Relaxed structures: Ni3InSn2

Biaxial strain was applied to Ni3InSn2 in the (0001) plane. Positive strain is tensile. Indices refer to the conventional cell of the ordered crystal (P6/mmm). The atoms and the rest of the lattice relaxed, so that the only stress is the imposed one.

Ni3InSn2 (P6/mmm), relaxed in SG4 (VASP):
{"group": "P6/mmm", "cell": {"a": 5.251, "c": 4.217}, "sites": [["In", "1a", 0, 0, 0], ["Ni", "3f", 0, 0.5, 0], ["Sn", "2d", "1/3", "2/3", 0.5]]}

Ni3InSn2 (P6/mmm), relaxed in vdW-DF-cx (SIESTA):
{"group": "P6/mmm", "cell": {"a": 5.299, "c": 4.263}, "sites": [["In", "1a", 0, 0, 0], ["Ni", "3f", 0, 0.5, 0], ["Sn", "2d", "1/3", "2/3", 0.5]]}

Ni3InSn2 (P6/mmm), -3% biaxial strain in the (0001) plane, relaxed in r2SCAN (our DFT code):
{"group": "P6/mmm", "cell": {"a": 5.118, "c": 4.303}, "sites": [["In", "1a", 0, 0, 0], ["Ni", "3f", 0, 0.5, 0], ["Sn", "2d", "1/3", "2/3", 0.5]]}

Ni3InSn2 (P6/mmm), -3% biaxial strain in the (0001) plane, relaxed in PBEsol (our DFT code):
{"group": "P6/mmm", "cell": {"a": 5.093, "c": 4.29}, "sites": [["In", "1a", 0, 0, 0], ["Ni", "3f", 0, 0.5, 0], ["Sn", "2d", "1/3", "2/3", 0.5]]}

Ni3InSn2 (P6/mmm), -3% biaxial strain in the (0001) plane, relaxed in SG4 (VASP):
{"group": "P6/mmm", "cell": {"a": 5.094, "c": 4.288}, "sites": [["In", "1a", 0, 0, 0], ["Ni", "3f", 0, 0.5, 0], ["Sn", "2d", "1/3", "2/3", 0.5]]}

Ni3InSn2 (P6/mmm), -3% biaxial strain in the (0001) plane, relaxed in HSE06 (our DFT code):
{"group": "P6/mmm", "cell": {"a": 5.138, "c": 4.261}, "sites": [["In", "1a", 0, 0, 0], ["Ni", "3f", 0, 0.5, 0], ["Sn", "2d", "1/3", "2/3", 0.5]]}

Ni3InSn2 (P6/mmm), -3% biaxial strain in the (0001) plane, relaxed in vdW-DF-cx (SIESTA):
{"group": "P6/mmm", "cell": {"a": 5.14, "c": 4.335}, "sites": [["In", "1a", 0, 0, 0], ["Ni", "3f", 0, 0.5, 0], ["Sn", "2d", "1/3", "2/3", 0.5]]}

Ni3InSn2 (P6/mmm), -1.5% biaxial strain in the (0001) plane, relaxed in r2SCAN (our DFT code):
{"group": "P6/mmm", "cell": {"a": 5.197, "c": 4.266}, "sites": [["In", "1a", 0, 0, 0], ["Ni", "3f", 0, 0.5, 0], ["Sn", "2d", "1/3", "2/3", 0.5]]}

Ni3InSn2 (P6/mmm), -1.5% biaxial strain in the (0001) plane, relaxed in PBEsol (our DFT code):
{"group": "P6/mmm", "cell": {"a": 5.172, "c": 4.252}, "sites": [["In", "1a", 0, 0, 0], ["Ni", "3f", 0, 0.5, 0], ["Sn", "2d", "1/3", "2/3", 0.5]]}

Ni3InSn2 (P6/mmm), -1.5% biaxial strain in the (0001) plane, relaxed in SG4 (VASP):
{"group": "P6/mmm", "cell": {"a": 5.173, "c": 4.252}, "sites": [["In", "1a", 0, 0, 0], ["Ni", "3f", 0, 0.5, 0], ["Sn", "2d", "1/3", "2/3", 0.5]]}

Ni3InSn2 (P6/mmm), -1.5% biaxial strain in the (0001) plane, relaxed in HSE06 (our DFT code):
{"group": "P6/mmm", "cell": {"a": 5.217, "c": 4.225}, "sites": [["In", "1a", 0, 0, 0], ["Ni", "3f", 0, 0.5, 0], ["Sn", "2d", "1/3", "2/3", 0.5]]}

Ni3InSn2 (P6/mmm), -1.5% biaxial strain in the (0001) plane, relaxed in vdW-DF-cx (SIESTA):
{"group": "P6/mmm", "cell": {"a": 5.219, "c": 4.3}, "sites": [["In", "1a", 0, 0, 0], ["Ni", "3f", 0, 0.5, 0], ["Sn", "2d", "1/3", "2/3", 0.5]]}

Ni3InSn2 (P6/mmm), +1.5% biaxial strain in the (0001) plane, relaxed in r2SCAN (our DFT code):
{"group": "P6/mmm", "cell": {"a": 5.356, "c": 4.195}, "sites": [["In", "1a", 0, 0, 0], ["Ni", "3f", 0, 0.5, 0], ["Sn", "2d", "1/3", "2/3", 0.5]]}

Ni3InSn2 (P6/mmm), +1.5% biaxial strain in the (0001) plane, relaxed in PBEsol (our DFT code):
{"group": "P6/mmm", "cell": {"a": 5.33, "c": 4.181}, "sites": [["In", "1a", 0, 0, 0], ["Ni", "3f", 0, 0.5, 0], ["Sn", "2d", "1/3", "2/3", 0.5]]}

Ni3InSn2 (P6/mmm), +1.5% biaxial strain in the (0001) plane, relaxed in SG4 (VASP):
{"group": "P6/mmm", "cell": {"a": 5.33, "c": 4.182}, "sites": [["In", "1a", 0, 0, 0], ["Ni", "3f", 0, 0.5, 0], ["Sn", "2d", "1/3", "2/3", 0.5]]}

Ni3InSn2 (P6/mmm), +1.5% biaxial strain in the (0001) plane, relaxed in HSE06 (our DFT code):
{"group": "P6/mmm", "cell": {"a": 5.376, "c": 4.151}, "sites": [["In", "1a", 0, 0, 0], ["Ni", "3f", 0, 0.5, 0], ["Sn", "2d", "1/3", "2/3", 0.5]]}

Ni3InSn2 (P6/mmm), +1.5% biaxial strain in the (0001) plane, relaxed in vdW-DF-cx (SIESTA):
{"group": "P6/mmm", "cell": {"a": 5.378, "c": 4.232}, "sites": [["In", "1a", 0, 0, 0], ["Ni", "3f", 0, 0.5, 0], ["Sn", "2d", "1/3", "2/3", 0.5]]}

Ni3InSn2 (P6/mmm), +3% biaxial strain in the (0001) plane, relaxed in r2SCAN (our DFT code):
{"group": "P6/mmm", "cell": {"a": 5.435, "c": 4.159}, "sites": [["In", "1a", 0, 0, 0], ["Ni", "3f", 0, 0.5, 0], ["Sn", "2d", "1/3", "2/3", 0.5]]}

Ni3InSn2 (P6/mmm), +3% biaxial strain in the (0001) plane, relaxed in PBEsol (our DFT code):
{"group": "P6/mmm", "cell": {"a": 5.408, "c": 4.144}, "sites": [["In", "1a", 0, 0, 0], ["Ni", "3f", 0, 0.5, 0], ["Sn", "2d", "1/3", "2/3", 0.5]]}

Ni3InSn2 (P6/mmm), +3% biaxial strain in the (0001) plane, relaxed in SG4 (VASP):
{"group": "P6/mmm", "cell": {"a": 5.409, "c": 4.146}, "sites": [["In", "1a", 0, 0, 0], ["Ni", "3f", 0, 0.5, 0], ["Sn", "2d", "1/3", "2/3", 0.5]]}

Ni3InSn2 (P6/mmm), +3% biaxial strain in the (0001) plane, relaxed in HSE06 (our DFT code):
{"group": "P6/mmm", "cell": {"a": 5.456, "c": 4.119}, "sites": [["In", "1a", 0, 0, 0], ["Ni", "3f", 0, 0.5, 0], ["Sn", "2d", "1/3", "2/3", 0.5]]}

Ni3InSn2 (P6/mmm), +3% biaxial strain in the (0001) plane, relaxed in vdW-DF-cx (SIESTA):
{"group": "P6/mmm", "cell": {"a": 5.458, "c": 4.195}, "sites": [["In", "1a", 0, 0, 0], ["Ni", "3f", 0, 0.5, 0], ["Sn", "2d", "1/3", "2/3", 0.5]]}

Ni3InSn2 (P6/mmm), +3% biaxial strain in the (0001) plane, other dimensions held, relaxed in r2SCAN (our DFT code):
{"group": "P6/mmm", "cell": {"a": 5.435, "c": 4.23}, "sites": [["In", "1a", 0, 0, 0], ["Ni", "3f", 0, 0.5, 0], ["Sn", "2d", "1/3", "2/3", 0.5]]}

Ni3InSn2 (P6/mmm), +3% biaxial strain in the (0001) plane, other dimensions held, relaxed in PBEsol (our DFT code):
{"group": "P6/mmm", "cell": {"a": 5.408, "c": 4.216}, "sites": [["In", "1a", 0, 0, 0], ["Ni", "3f", 0, 0.5, 0], ["Sn", "2d", "1/3", "2/3", 0.5]]}

Ni3InSn2 (P6/mmm), +3% biaxial strain in the (0001) plane, other dimensions held, relaxed in SG4 (VASP):
{"group": "P6/mmm", "cell": {"a": 5.409, "c": 4.216}, "sites": [["In", "1a", 0, 0, 0], ["Ni", "3f", 0, 0.5, 0], ["Sn", "2d", "1/3", "2/3", 0.5]]}

Ni3InSn2 (P6/mmm), +3% biaxial strain in the (0001) plane, other dimensions held, relaxed in HSE06 (our DFT code):
{"group": "P6/mmm", "cell": {"a": 5.456, "c": 4.185}, "sites": [["In", "1a", 0, 0, 0], ["Ni", "3f", 0, 0.5, 0], ["Sn", "2d", "1/3", "2/3", 0.5]]}

Ni3InSn2 (P6/mmm), +3% biaxial strain in the (0001) plane, other dimensions held, relaxed in vdW-DF-cx (SIESTA):
{"group": "P6/mmm", "cell": {"a": 5.458, "c": 4.263}, "sites": [["In", "1a", 0, 0, 0], ["Ni", "3f", 0, 0.5, 0], ["Sn", "2d", "1/3", "2/3", 0.5]]}
